Relaxed structures from a DFT study of interstitial Na at the C core of the basal 30° Shockley partial in SiC (P63mc)

They can include metastable forms and reference structures, such as a clean host or a free molecule. Learned potentials proposed many of the starting structures, and made any amorphous part.

The defect in the dipole's cell (C448NaSi448, charge -3, net moment 2 μB), relaxed in r2SCAN:
897
Lattice="19.1785 -20.1684 -0.681 18.2296 20.1684 0.7312 0 0 12.3107" pbc="T T T"
Si 20.82 -2.2 0.133
C 10.159 -0.532 0.116
C 15.407 -0.335 0.06
C 17.262 -17.957 0.191
Si 20.827 -17.333 0.194
C 20.901 -5.354 0.242
Si 19.107 -4.73 0.228
C 13.746 -2.868 0.248
C 19.059 -2.836 0.157
C 24.434 -2.801 0.185
Si 15.487 -2.223 0.177
Si 26.209 -2.137 0.197
C 15.549 -15.435 0.288
C 20.882 -15.44 0.251
Si 19.11 -14.811 0.262
C 19.141 -12.913 0.296
C 24.497 -12.919 0.319
Si 15.586 -12.291 0.329
Si 20.924 -12.291 0.296
C 15.594 -10.407 0.325
C 20.933 -10.397 0.305
Si 17.369 -9.773 0.303
Si 22.714 -9.763 0.326
C 17.365 -7.881 0.283
C 22.708 -7.86 0.319
Si 15.582 -7.262 0.296
Si 20.919 -7.245 0.284
C 15.567 -5.38 0.265
Si 13.78 -4.756 0.3
Si 24.475 -4.696 0.279
C 13.807 -12.906 0.369
C 10.257 -10.395 0.428
C 26.286 -10.398 0.386
Si 12.037 -9.775 0.375
C 12.034 -7.898 0.353
Si 10.253 -7.28 0.41
Si 26.285 -7.211 0.393
C 10.25 -5.42 0.41
C 26.282 -5.299 0.359
Si 10.23 -2.294 0.37
Si 28.07 -9.767 0.453
C 28.067 -7.854 0.478
Si 8.479 -4.779 0.498
Si 29.895 -4.698 0.543
C 8.465 -2.917 0.545
C 31.672 -5.351 0.596
C 29.938 -2.802 0.602
Si 4.997 -2.219 0.645
Si 8.534 0.165 0.581
C 3.211 -2.845 0.661
Si 31.751 -2.19 0.688
C 5.05 -0.326 0.733
C 31.875 -0.298 0.836
Si 3.311 0.313 0.768
Si 35.413 0.324 0.837
Si 30.141 0.347 0.91
C 3.413 2.205 0.872
Si 7.023 2.794 0.941
C 8.786 2.148 0.992
C 30.199 2.242 1.026
Si 33.735 2.845 0.962
C 7.075 4.7 1.003
Si 5.294 5.342 0.968
Si 7.107 7.864 1.043
Si 28.481 2.971 1.143
Si 10.699 5.304 1.12
Si 32.017 5.371 1.073
C 10.691 7.22 1.128
C 28.489 4.826 1.165
Si 26.711 5.42 1.243
C 26.708 7.295 1.234
Si 12.473 7.853 1.209
Si 28.489 7.904 1.175
C 12.465 9.756 1.218
Si 24.928 10.402 1.229
C 24.929 12.28 1.223
Si 12.472 12.923 1.248
C 24.999 2.252 1.317
C 12.498 4.687 1.258
C 23.182 4.752 1.324
Si 16.074 5.344 1.329
Si 21.405 5.372 1.344
C 16.053 7.244 1.286
C 21.384 7.264 1.311
Si 17.827 7.874 1.306
Si 23.155 7.897 1.286
C 17.818 9.764 1.293
C 23.15 9.775 1.267
Si 14.249 10.389 1.263
Si 19.597 10.399 1.293
C 14.252 12.291 1.282
C 19.602 12.291 1.3
Si 17.827 12.916 1.308
Si 23.16 12.912 1.269
C 17.849 14.803 1.339
C 23.172 14.79 1.299
Si 16.08 15.439 1.338
Si 21.411 15.433 1.335
Si 25.077 0.353 1.438
C 14.359 2.188 1.419
C 19.71 2.215 1.428
Si 12.539 2.781 1.355
Si 17.918 2.832 1.426
Si 23.226 2.865 1.373
C 17.866 4.724 1.36
C 16.126 17.332 1.398
Si 17.917 17.966 1.416
C 23.348 -0.298 1.527
Si 19.806 0.318 1.533
C 17.99 19.859 1.495
C 18.06 -0.323 1.571
Si 14.472 0.285 1.576
C 19.923 -17.958 1.719
Si 18.161 -17.329 1.738
C 16.394 -2.847 1.724
C 21.735 -2.823 1.694
Si 18.147 -2.212 1.681
Si 23.504 -2.181 1.689
C 12.74 -0.348 1.653
Na 10.44 0.825 1.726
C 18.212 -15.439 1.795
Si 16.445 -14.808 1.827
Si 21.786 -14.815 1.801
C 21.816 -12.913 1.834
Si 18.252 -12.292 1.84
C 18.261 -10.402 1.842
Si 20.038 -9.768 1.84
C 14.701 -7.89 1.844
C 20.032 -7.872 1.825
Si 18.247 -7.253 1.816
C 18.228 -5.366 1.778
C 23.584 -5.334 1.82
Si 16.438 -4.739 1.788
Si 21.784 -4.718 1.775
C 27.207 -2.722 1.816
Si 12.828 -2.24 1.785
C 16.472 -12.914 1.86
Si 12.926 -12.277 1.917
Si 23.604 -12.294 1.856
C 12.929 -10.401 1.907
C 23.609 -10.393 1.872
Si 14.705 -9.775 1.867
Si 25.393 -9.759 1.917
C 25.388 -7.846 1.921
Si 12.92 -7.272 1.879
Si 23.598 -7.23 1.862
C 12.912 -5.403 1.858
Si 11.132 -4.774 1.931
Si 27.192 -4.654 1.904
C 11.106 -2.92 1.923
Si 9.366 -9.77 1.976
C 9.364 -7.897 1.961
Si 7.592 -7.269 2.023
Si 28.965 -7.223 2.035
C 7.596 -5.402 2.048
C 28.975 -5.318 2.051
Si 5.838 -4.746 2.105
Si 7.644 -2.242 2.124
Si 29.051 -2.158 2.143
Si 32.58 -4.722 2.159
C 5.857 -2.862 2.164
C 32.627 -2.826 2.226
Si 2.348 -2.206 2.215
C 7.702 -0.354 2.212
Si 34.427 -2.199 2.264
C 2.412 -0.313 2.293
Si 0.661 0.321 2.314
Si 5.977 0.291 2.287
Si 27.636 0.551 2.347
C 34.512 -0.307 2.363
Si 32.757 0.332 2.401
Si 4.331 2.824 2.433
C 29.272 -0.294 2.455
C 6.099 2.186 2.45
C 32.84 2.218 2.496
C 4.384 4.721 2.491
Si 31.091 2.861 2.567
C 9.785 4.721 2.647
C 31.123 4.749 2.617
Si 7.979 5.332 2.567
C 8.001 7.239 2.591
C 27.618 2.369 2.707
Si 9.746 2.863 2.703
Si 29.371 5.416 2.697
C 29.377 7.293 2.706
Si 9.792 7.852 2.659
C 9.787 9.76 2.683
Si 11.57 10.394 2.748
Si 25.853 2.918 2.827
C 25.826 4.79 2.8
Si 13.392 5.327 2.806
Si 24.055 5.397 2.847
C 13.375 7.234 2.764
C 24.043 7.281 2.823
Si 15.154 7.864 2.813
Si 20.494 7.884 2.848
Si 25.819 7.905 2.779
C 15.144 9.759 2.808
C 20.486 9.77 2.831
C 25.816 9.777 2.76
Si 16.926 10.394 2.83
Si 22.263 10.405 2.81
C 11.569 12.302 2.773
C 16.931 12.29 2.842
C 22.267 12.29 2.811
Si 15.152 12.916 2.83
Si 20.497 12.917 2.839
C 11.656 2.198 2.932
C 22.36 2.229 2.931
C 15.192 4.712 2.871
C 20.528 4.735 2.895
Si 18.745 5.359 2.891
C 18.722 7.254 2.852
C 15.176 14.807 2.861
C 20.515 14.801 2.87
Si 18.749 15.437 2.887
C 18.79 17.329 2.944
C 26.056 -0.247 2.992
Si 22.45 0.335 3.045
C 17.046 2.205 2.977
Si 15.24 2.815 2.952
Si 20.579 2.846 2.952
C 15.411 -0.333 3.137
C 20.707 -0.312 3.089
Si 17.151 0.307 3.091
C 19.057 -2.836 3.233
Si 20.817 -2.2 3.21
C 17.263 -17.957 3.267
Si 20.828 -17.333 3.272
C 20.882 -15.44 3.329
Si 19.11 -14.812 3.34
C 15.566 -5.379 3.342
C 20.9 -5.354 3.32
Si 19.106 -4.73 3.305
C 13.744 -2.869 3.328
C 24.451 -2.787 3.262
Si 15.486 -2.223 3.255
Si 26.237 -2.117 3.281
Si 11.915 0.196 3.328
C 15.55 -15.435 3.365
C 13.808 -12.906 3.446
C 19.141 -12.913 3.374
C 24.498 -12.921 3.398
Si 15.586 -12.29 3.406
Si 20.924 -12.291 3.374
C 15.594 -10.406 3.402
C 20.932 -10.397 3.382
Si 17.369 -9.773 3.381
Si 22.713 -9.763 3.404
C 12.034 -7.896 3.43
C 17.364 -7.881 3.36
C 22.707 -7.861 3.396
Si 15.582 -7.261 3.374
Si 20.919 -7.245 3.362
C 26.284 -5.299 3.435
Si 13.779 -4.755 3.377
Si 24.481 -4.69 3.356
C 10.257 -10.393 3.505
C 26.287 -10.398 3.466
Si 12.037 -9.773 3.452
Si 28.07 -9.767 3.532
Si 10.254 -7.276 3.487
Si 26.286 -7.211 3.47
C 10.254 -5.414 3.49
Si 10.257 -2.262 3.51
C 28.067 -7.853 3.555
Si 8.488 -4.767 3.58
Si 29.893 -4.7 3.626
C 8.487 -2.898 3.637
C 10.283 -0.477 3.558
C 31.671 -5.351 3.675
C 3.215 -2.844 3.739
C 29.933 -2.804 3.693
Si 5.002 -2.216 3.724
Si 31.746 -2.186 3.773
C 5.061 -0.323 3.809
Si 8.677 0.227 3.824
Si 3.319 0.313 3.843
C 31.855 -0.295 3.933
Si 35.415 0.324 3.912
Si 30.101 0.354 4.005
C 3.415 2.205 3.95
Si 7.03 2.79 4.03
Si 33.736 2.846 4.038
Si 5.295 5.34 4.048
C 8.814 2.148 4.11
C 30.202 2.24 4.11
C 7.078 4.698 4.081
Si 32.018 5.372 4.15
Si 7.108 7.864 4.127
Si 28.475 2.928 4.231
C 28.484 4.802 4.247
Si 10.706 5.319 4.227
C 10.693 7.229 4.212
C 12.509 4.709 4.347
Si 26.713 5.414 4.321
C 26.71 7.293 4.312
Si 12.476 7.857 4.29
Si 28.489 7.906 4.253
C 12.466 9.758 4.296
C 23.15 9.776 4.344
Si 14.25 10.391 4.341
Si 24.928 10.403 4.306
C 24.929 12.281 4.3
Si 12.472 12.923 4.326
Si 23.161 12.914 4.346
C 24.998 2.261 4.391
Si 12.546 2.808 4.449
Si 23.226 2.866 4.448
C 17.867 4.725 4.438
C 23.182 4.753 4.401
Si 16.076 5.346 4.408
Si 21.405 5.373 4.421
C 16.053 7.246 4.364
C 21.384 7.264 4.389
Si 17.828 7.875 4.384
Si 23.155 7.898 4.363
C 17.818 9.765 4.371
Si 19.597 10.399 4.371
C 14.253 12.292 4.36
C 19.602 12.291 4.377
Si 17.828 12.916 4.386
C 17.85 14.803 4.416
C 23.174 14.793 4.376
Si 16.08 15.439 4.415
Si 21.412 15.435 4.412
Si 25.115 0.37 4.498
C 14.369 2.19 4.504
C 19.712 2.215 4.506
Si 17.921 2.833 4.505
C 16.127 17.332 4.475
Si 17.918 17.966 4.492
C 18.064 -0.322 4.649
C 23.366 -0.289 4.587
Si 19.808 0.318 4.611
C 17.991 19.859 4.57
Si 14.538 0.288 4.682
C 19.922 -17.959 4.796
Si 18.161 -17.33 4.816
C 16.397 -2.849 4.801
C 21.738 -2.821 4.768
Si 18.149 -2.212 4.758
Si 23.508 -2.174 4.761
C 12.847 -0.387 4.804
C 18.212 -15.439 4.873
Si 16.444 -14.809 4.905
Si 21.787 -14.815 4.879
C 16.472 -12.914 4.937
C 21.817 -12.913 4.912
Si 18.252 -12.292 4.917
Si 23.604 -12.295 4.935
C 18.261 -10.403 4.919
C 23.61 -10.394 4.95
Si 14.706 -9.776 4.945
Si 20.038 -9.769 4.918
C 14.703 -7.893 4.922
C 20.032 -7.872 4.902
Si 18.248 -7.254 4.893
Si 23.598 -7.23 4.938
C 12.919 -5.41 4.938
C 18.229 -5.367 4.855
C 23.585 -5.334 4.894
Si 16.44 -4.741 4.865
Si 21.786 -4.717 4.851
C 27.198 -2.732 4.897
Si 12.858 -2.271 4.888
Si 12.926 -12.277 4.994
C 12.929 -10.401 4.984
Si 25.393 -9.759 4.995
C 9.364 -7.898 5.036
C 25.389 -7.845 4.999
Si 12.923 -7.276 4.957
Si 11.14 -4.787 5.017
Si 27.189 -4.657 4.982
C 11.132 -2.94 5.026
Si 9.366 -9.77 5.052
Si 7.592 -7.268 5.099
Si 28.965 -7.225 5.113
C 7.597 -5.4 5.123
C 28.973 -5.321 5.13
Si 5.84 -4.744 5.183
Si 32.582 -4.723 5.236
C 5.859 -2.859 5.243
Si 7.645 -2.233 5.207
Si 29.022 -2.146 5.222
C 32.632 -2.829 5.302
Si 2.347 -2.206 5.291
Si 34.43 -2.199 5.341
C 7.688 -0.347 5.317
C 2.412 -0.313 5.367
C 34.519 -0.307 5.437
Si 0.661 0.32 5.39
Si 5.971 0.293 5.368
C 29.158 -0.263 5.516
Si 32.77 0.333 5.469
C 6.097 2.187 5.531
Si 4.331 2.824 5.511
C 32.843 2.22 5.573
Si 31.095 2.864 5.641
C 4.384 4.72 5.569
Si 8.001 5.306 5.645
Si 9.792 2.716 5.715
C 9.796 4.653 5.716
C 31.125 4.751 5.694
C 8.008 7.226 5.668
Si 9.792 7.852 5.741
C 27.589 2.372 5.78
Si 29.372 5.418 5.766
C 13.379 7.239 5.846
C 29.378 7.294 5.78
C 9.787 9.76 5.762
C 25.816 9.776 5.836
Si 11.569 10.393 5.827
Si 25.838 2.929 5.901
C 25.82 4.797 5.88
Si 13.398 5.334 5.889
Si 24.051 5.4 5.925
C 18.722 7.255 5.93
C 24.042 7.283 5.9
Si 15.156 7.866 5.893
Si 20.494 7.884 5.925
Si 25.819 7.904 5.856
C 15.145 9.761 5.886
C 20.486 9.77 5.908
Si 16.926 10.394 5.908
Si 22.264 10.405 5.888
C 11.569 12.301 5.851
C 16.931 12.29 5.92
C 22.267 12.291 5.888
Si 15.153 12.915 5.908
Si 20.497 12.917 5.916
C 15.177 14.806 5.939
C 20.515 14.801 5.946
C 25.948 -0.286 6.046
C 11.637 2.15 5.962
C 22.364 2.23 6.009
Si 15.247 2.82 6.034
Si 20.582 2.846 6.031
C 15.196 4.715 5.951
C 20.53 4.735 5.972
Si 18.746 5.359 5.969
Si 18.749 15.438 5.964
C 18.789 17.33 6.021
Si 22.462 0.335 6.114
Si 27.589 0.555 6.144
C 17.052 2.206 6.057
C 15.445 -0.337 6.228
C 20.717 -0.312 6.165
Si 17.171 0.308 6.178
C 17.262 -17.957 6.345
Si 20.827 -17.333 6.349
C 19.061 -2.836 6.31
C 24.434 -2.8 6.34
Si 15.502 -2.227 6.337
Si 20.821 -2.2 6.287
Si 11.807 0.241 6.257
C 15.549 -15.435 6.443
C 20.882 -15.44 6.406
Si 19.11 -14.811 6.418
C 17.367 -7.884 6.438
Si 20.92 -7.245 6.439
C 15.573 -5.385 6.421
C 20.901 -5.354 6.397
Si 19.108 -4.73 6.382
Si 24.474 -4.696 6.434
C 13.767 -2.885 6.415
Si 26.209 -2.137 6.352
C 13.806 -12.907 6.524
C 19.141 -12.913 6.452
C 24.499 -12.923 6.475
Si 15.586 -12.292 6.484
Si 20.925 -12.291 6.452
C 15.594 -10.408 6.479
C 20.933 -10.397 6.46
C 26.288 -10.402 6.543
Si 12.037 -9.777 6.53
Si 17.37 -9.775 6.458
Si 22.714 -9.763 6.482
C 12.035 -7.901 6.508
C 22.708 -7.861 6.474
Si 15.585 -7.265 6.452
Si 26.285 -7.211 6.549
C 26.282 -5.299 6.515
Si 13.788 -4.767 6.459
C 10.257 -10.395 6.582
Si 28.07 -9.768 6.61
C 28.066 -7.854 6.634
Si 10.253 -7.283 6.564
C 10.252 -5.425 6.568
Si 10.252 -2.288 6.593
C 10.243 -0.496 6.636
Si 8.485 -4.775 6.657
Si 29.895 -4.698 6.698
C 8.482 -2.91 6.715
C 31.672 -5.351 6.752
C 3.212 -2.845 6.816
C 29.937 -2.802 6.758
Si 4.998 -2.216 6.8
Si 31.751 -2.19 6.844
C 5.051 -0.324 6.885
Si 8.652 0.234 6.896
Si 3.313 0.313 6.919
C 31.875 -0.298 6.991
Si 35.412 0.324 6.99
C 3.413 2.205 7.027
Si 30.141 0.347 7.066
Si 7.041 2.787 7.104
Si 33.735 2.846 7.117
Si 5.299 5.337 7.124
C 8.821 2.133 7.175
C 30.199 2.242 7.181
C 7.081 4.692 7.158
Si 32.017 5.371 7.227
Si 7.111 7.857 7.202
Si 28.481 2.971 7.299
C 28.489 4.826 7.321
Si 10.698 5.29 7.288
C 10.692 7.214 7.286
Si 28.489 7.903 7.33
C 12.505 4.689 7.414
Si 26.711 5.419 7.398
C 16.054 7.246 7.443
C 26.708 7.295 7.389
Si 12.473 7.852 7.368
Si 23.155 7.897 7.441
C 12.465 9.756 7.375
C 17.818 9.765 7.449
C 23.15 9.775 7.422
Si 14.248 10.389 7.419
Si 19.597 10.399 7.448
Si 24.928 10.402 7.383
C 14.252 12.291 7.437
C 24.928 12.28 7.376
Si 12.472 12.923 7.404
Si 23.161 12.913 7.423
C 24.999 2.252 7.472
Si 12.533 2.78 7.502
Si 23.226 2.865 7.529
C 17.869 4.726 7.517
C 23.182 4.752 7.479
Si 16.077 5.346 7.487
Si 21.405 5.372 7.5
C 21.384 7.264 7.467
Si 17.828 7.875 7.462
C 19.602 12.291 7.454
Si 17.827 12.916 7.463
C 17.849 14.803 7.493
C 23.173 14.792 7.452
Si 16.079 15.439 7.493
Si 21.411 15.434 7.489
Si 25.077 0.353 7.593
C 14.363 2.187 7.573
C 19.714 2.215 7.585
Si 17.923 2.834 7.584
C 16.125 17.332 7.553
Si 17.916 17.966 7.57
C 17.988 19.859 7.647
C 18.075 -0.323 7.731
C 23.348 -0.297 7.682
Si 14.512 0.284 7.736
Si 19.816 0.319 7.691
C 21.736 -2.823 7.849
Si 18.156 -2.212 7.838
Si 23.504 -2.181 7.844
C 12.805 -0.37 7.795
C 19.92 -17.958 7.873
Si 18.159 -17.328 7.893
C 18.232 -5.368 7.933
Si 16.444 -4.743 7.943
Si 21.784 -4.719 7.93
C 16.407 -2.852 7.881
Si 12.854 -2.255 7.944
C 18.211 -15.438 7.95
Si 16.444 -14.808 7.982
Si 21.787 -14.815 7.956
C 16.471 -12.914 8.015
C 21.817 -12.913 7.989
Si 18.252 -12.292 7.995
Si 23.605 -12.296 8.011
C 18.261 -10.403 7.997
C 23.61 -10.395 8.027
Si 14.707 -9.779 8.023
Si 20.039 -9.769 7.995
C 14.706 -7.897 8
C 20.034 -7.873 7.98
Si 12.924 -7.284 8.035
Si 18.249 -7.255 7.971
Si 23.598 -7.231 8.017
C 12.922 -5.421 8.014
C 23.585 -5.335 7.975
C 27.207 -2.721 7.972
Si 12.926 -12.278 8.072
C 12.929 -10.403 8.062
Si 9.366 -9.774 8.13
Si 25.393 -9.761 8.072
C 9.363 -7.903 8.114
C 25.388 -7.847 8.077
Si 11.144 -4.802 8.09
Si 27.192 -4.654 8.059
C 11.139 -2.96 8.093
Si 7.591 -7.273 8.176
Si 28.965 -7.223 8.19
C 7.593 -5.406 8.2
C 28.975 -5.318 8.206
Si 5.837 -4.747 8.259
Si 32.58 -4.722 8.314
C 5.853 -2.863 8.319
Si 7.638 -2.238 8.279
Si 29.051 -2.158 8.299
C 32.627 -2.826 8.382
Si 2.343 -2.207 8.367
Si 34.427 -2.199 8.419
C 7.668 -0.354 8.385
C 2.403 -0.313 8.44
Si 5.957 0.291 8.441
C 34.512 -0.307 8.518
Si 0.656 0.321 8.466
Si 27.636 0.551 8.503
C 29.272 -0.294 8.61
Si 32.757 0.332 8.556
C 6.096 2.184 8.604
Si 4.33 2.824 8.586
C 4.385 4.72 8.646
C 32.84 2.219 8.651
Si 31.091 2.861 8.722
Si 8.002 5.301 8.721
C 8.008 7.222 8.746
Si 9.785 2.707 8.775
C 9.793 4.645 8.791
C 31.123 4.749 8.772
Si 9.792 7.846 8.814
C 9.787 9.756 8.838
C 27.619 2.368 8.862
Si 29.371 5.416 8.852
C 13.376 7.229 8.922
C 29.377 7.292 8.861
Si 25.819 7.904 8.934
C 25.815 9.775 8.914
Si 11.568 10.392 8.904
C 11.569 12.301 8.928
C 11.631 2.146 9.028
Si 25.853 2.918 8.982
C 15.193 4.711 9.027
C 25.826 4.79 8.956
Si 13.392 5.32 8.961
Si 18.746 5.359 9.048
Si 24.055 5.396 9.002
C 18.722 7.255 9.008
C 24.043 7.28 8.978
Si 15.153 7.862 8.97
Si 20.494 7.884 9.003
C 15.144 9.758 8.964
C 20.486 9.769 8.986
Si 16.925 10.393 8.985
Si 22.263 10.404 8.965
C 16.93 12.29 8.997
C 22.267 12.29 8.965
Si 15.152 12.915 8.986
Si 20.496 12.917 8.993
C 15.175 14.806 9.017
C 20.513 14.8 9.023
Si 18.748 15.437 9.041
C 26.056 -0.247 9.147
C 17.047 2.204 9.133
C 22.361 2.23 9.087
Si 15.239 2.814 9.106
Si 20.581 2.847 9.109
C 20.529 4.736 9.051
C 18.787 17.329 9.097
C 20.71 -0.312 9.248
Si 17.163 0.306 9.249
Si 22.452 0.335 9.202
C 15.432 -0.339 9.29
Si 11.806 0.236 9.253
C 17.262 -17.956 9.423
Si 20.824 -17.332 9.426
C 19.06 -2.837 9.391
C 24.451 -2.787 9.417
Si 15.5 -2.228 9.409
Si 20.819 -2.2 9.367
Si 26.237 -2.117 9.436
C 15.55 -15.435 9.52
C 20.881 -15.439 9.484
Si 19.109 -14.811 9.495
C 19.14 -12.913 9.529
Si 20.924 -12.291 9.529
C 20.932 -10.398 9.538
Si 17.37 -9.775 9.536
C 17.367 -7.884 9.516
Si 15.586 -7.266 9.529
Si 20.919 -7.245 9.518
C 15.574 -5.386 9.498
C 20.901 -5.355 9.476
Si 13.788 -4.768 9.53
Si 19.108 -4.731 9.461
Si 24.481 -4.69 9.511
C 13.766 -2.887 9.475
C 10.224 -0.511 9.546
C 13.807 -12.907 9.601
C 24.499 -12.923 9.552
Si 15.586 -12.292 9.562
C 15.595 -10.408 9.558
C 26.287 -10.402 9.62
Si 12.038 -9.778 9.608
Si 22.713 -9.764 9.559
C 12.035 -7.903 9.586
C 22.707 -7.862 9.552
Si 10.253 -7.288 9.641
Si 26.286 -7.211 9.625
C 10.25 -5.432 9.642
C 26.284 -5.299 9.59
Si 10.25 -2.307 9.639
C 10.256 -10.395 9.661
Si 28.07 -9.768 9.686
C 28.067 -7.854 9.71
Si 8.483 -4.784 9.731
C 31.671 -5.351 9.83
Si 29.893 -4.7 9.781
C 8.479 -2.921 9.783
C 29.933 -2.804 9.848
C 3.205 -2.847 9.892
Si 4.987 -2.22 9.874
Si 31.746 -2.186 9.929
Si 8.646 0.223 9.938
C 5.025 -0.326 9.952
Si 3.296 0.314 9.992
C 31.855 -0.295 10.088
Si 35.415 0.324 10.068
C 3.408 2.206 10.102
Si 30.101 0.354 10.161
C 8.817 2.12 10.242
Si 7.036 2.783 10.176
Si 33.736 2.846 10.193
C 7.081 4.689 10.236
Si 5.298 5.336 10.201
C 30.202 2.24 10.265
Si 32.018 5.372 10.305
Si 7.111 7.858 10.278
Si 28.475 2.928 10.386
C 28.484 4.801 10.402
Si 10.696 5.289 10.359
C 10.691 7.212 10.362
Si 12.472 7.849 10.443
Si 28.488 7.905 10.408
C 24.999 2.261 10.547
C 12.5 4.68 10.492
Si 26.713 5.414 10.476
C 16.053 7.244 10.52
C 21.384 7.264 10.544
C 26.709 7.292 10.467
Si 17.827 7.874 10.54
Si 23.154 7.897 10.519
C 12.464 9.754 10.452
C 17.818 9.764 10.527
C 23.149 9.775 10.499
Si 14.248 10.388 10.496
Si 19.597 10.399 10.526
Si 24.928 10.401 10.461
C 14.252 12.29 10.515
C 19.602 12.291 10.532
C 24.928 12.278 10.454
Si 12.472 12.923 10.482
Si 17.827 12.915 10.541
Si 23.16 12.911 10.5
C 23.169 14.789 10.528
C 14.354 2.182 10.65
Si 12.522 2.77 10.577
Si 23.226 2.866 10.604
C 17.867 4.724 10.594
C 23.182 4.753 10.557
Si 16.075 5.344 10.563
Si 21.405 5.373 10.577
C 17.849 14.803 10.571
Si 16.08 15.438 10.57
Si 21.408 15.432 10.566
C 16.126 17.332 10.63
Si 17.917 17.966 10.647
C 23.367 -0.289 10.744
Si 25.115 0.37 10.654
C 19.711 2.215 10.663
Si 17.919 2.832 10.661
C 17.99 19.859 10.725
C 12.805 -0.392 10.813
C 18.062 -0.323 10.809
Si 14.508 0.281 10.799
Si 19.807 0.318 10.77
C 21.739 -2.821 10.925
Si 18.15 -2.212 10.916
Si 23.508 -2.174 10.917
C 19.921 -17.958 10.952
Si 18.16 -17.329 10.971
C 18.211 -15.439 11.029
Si 21.786 -14.814 11.033
Si 18.248 -7.254 11.049
C 18.229 -5.367 11.012
C 23.585 -5.334 11.049
Si 16.44 -4.741 11.021
Si 21.786 -4.717 11.007
C 16.399 -2.849 10.959
Si 12.853 -2.274 11.001
Si 16.444 -14.808 11.06
C 16.471 -12.914 11.094
C 21.816 -12.912 11.067
Si 12.926 -12.277 11.15
Si 18.252 -12.292 11.073
Si 23.604 -12.295 11.088
C 12.929 -10.402 11.14
C 18.261 -10.403 11.075
C 23.61 -10.394 11.104
Si 14.706 -9.778 11.101
Si 20.039 -9.769 11.073
Si 25.393 -9.759 11.148
C 14.705 -7.895 11.077
C 20.033 -7.873 11.058
Si 12.925 -7.281 11.112
Si 23.598 -7.23 11.093
C 12.922 -5.416 11.091
Si 27.189 -4.658 11.137
C 11.137 -2.964 11.149
C 27.198 -2.732 11.053
Si 9.366 -9.773 11.209
C 9.363 -7.901 11.194
C 25.389 -7.845 11.154
Si 11.142 -4.804 11.16
Si 7.59 -7.274 11.254
Si 28.965 -7.225 11.268
C 7.591 -5.408 11.277
C 28.973 -5.322 11.285
Si 5.832 -4.753 11.335
Si 7.622 -2.264 11.34
Si 32.582 -4.723 11.391
C 5.841 -2.871 11.391
Si 2.345 -2.207 11.447
Si 29.022 -2.146 11.378
C 7.604 -0.381 11.394
C 32.633 -2.829 11.457
Si 34.43 -2.199 11.496
C 2.407 -0.313 11.525
Si 0.657 0.321 11.547
Si 5.915 0.293 11.5
C 34.52 -0.307 11.594
Si 32.77 0.333 11.625
C 29.159 -0.263 11.671
C 6.087 2.184 11.676
C 32.844 2.22 11.728
Si 4.324 2.826 11.662
C 4.383 4.722 11.723
Si 9.768 2.72 11.84
Si 31.095 2.864 11.797
C 31.125 4.751 11.849
Si 7.998 5.306 11.798
C 8.007 7.226 11.824
C 27.589 2.372 11.935
C 9.792 4.652 11.867
Si 29.372 5.418 11.921
C 29.378 7.294 11.936
Si 9.791 7.849 11.889
C 9.786 9.758 11.915
C 25.821 4.797 12.035
Si 13.39 5.321 12.035
C 13.375 7.229 11.997
Si 15.153 7.862 12.046
Si 25.819 7.904 12.011
C 15.144 9.758 12.041
C 25.815 9.775 11.992
Si 11.569 10.392 11.98
Si 22.263 10.404 12.043
C 11.569 12.3 12.006
C 22.267 12.29 12.044
C 11.622 2.123 12.114
Si 25.838 2.929 12.057
C 15.19 4.71 12.104
C 20.529 4.735 12.128
Si 18.746 5.358 12.125
Si 24.051 5.4 12.08
C 18.722 7.254 12.085
C 24.042 7.283 12.056
Si 20.494 7.884 12.081
C 20.486 9.769 12.064
Si 16.925 10.393 12.063
C 16.931 12.289 12.075
Si 15.153 12.915 12.063
Si 20.496 12.916 12.072
C 15.177 14.805 12.094
C 20.514 14.8 12.102
Si 18.748 15.437 12.12
C 25.949 -0.286 12.202
Si 11.811 0.176 12.237
C 17.042 2.204 12.21
C 22.363 2.23 12.164
Si 15.236 2.813 12.182
Si 20.581 2.846 12.186
C 18.787 17.329 12.177
C 20.715 -0.312 12.322
Si 17.147 0.306 12.328
Si 22.461 0.335 12.271
Si 27.59 0.555 12.299
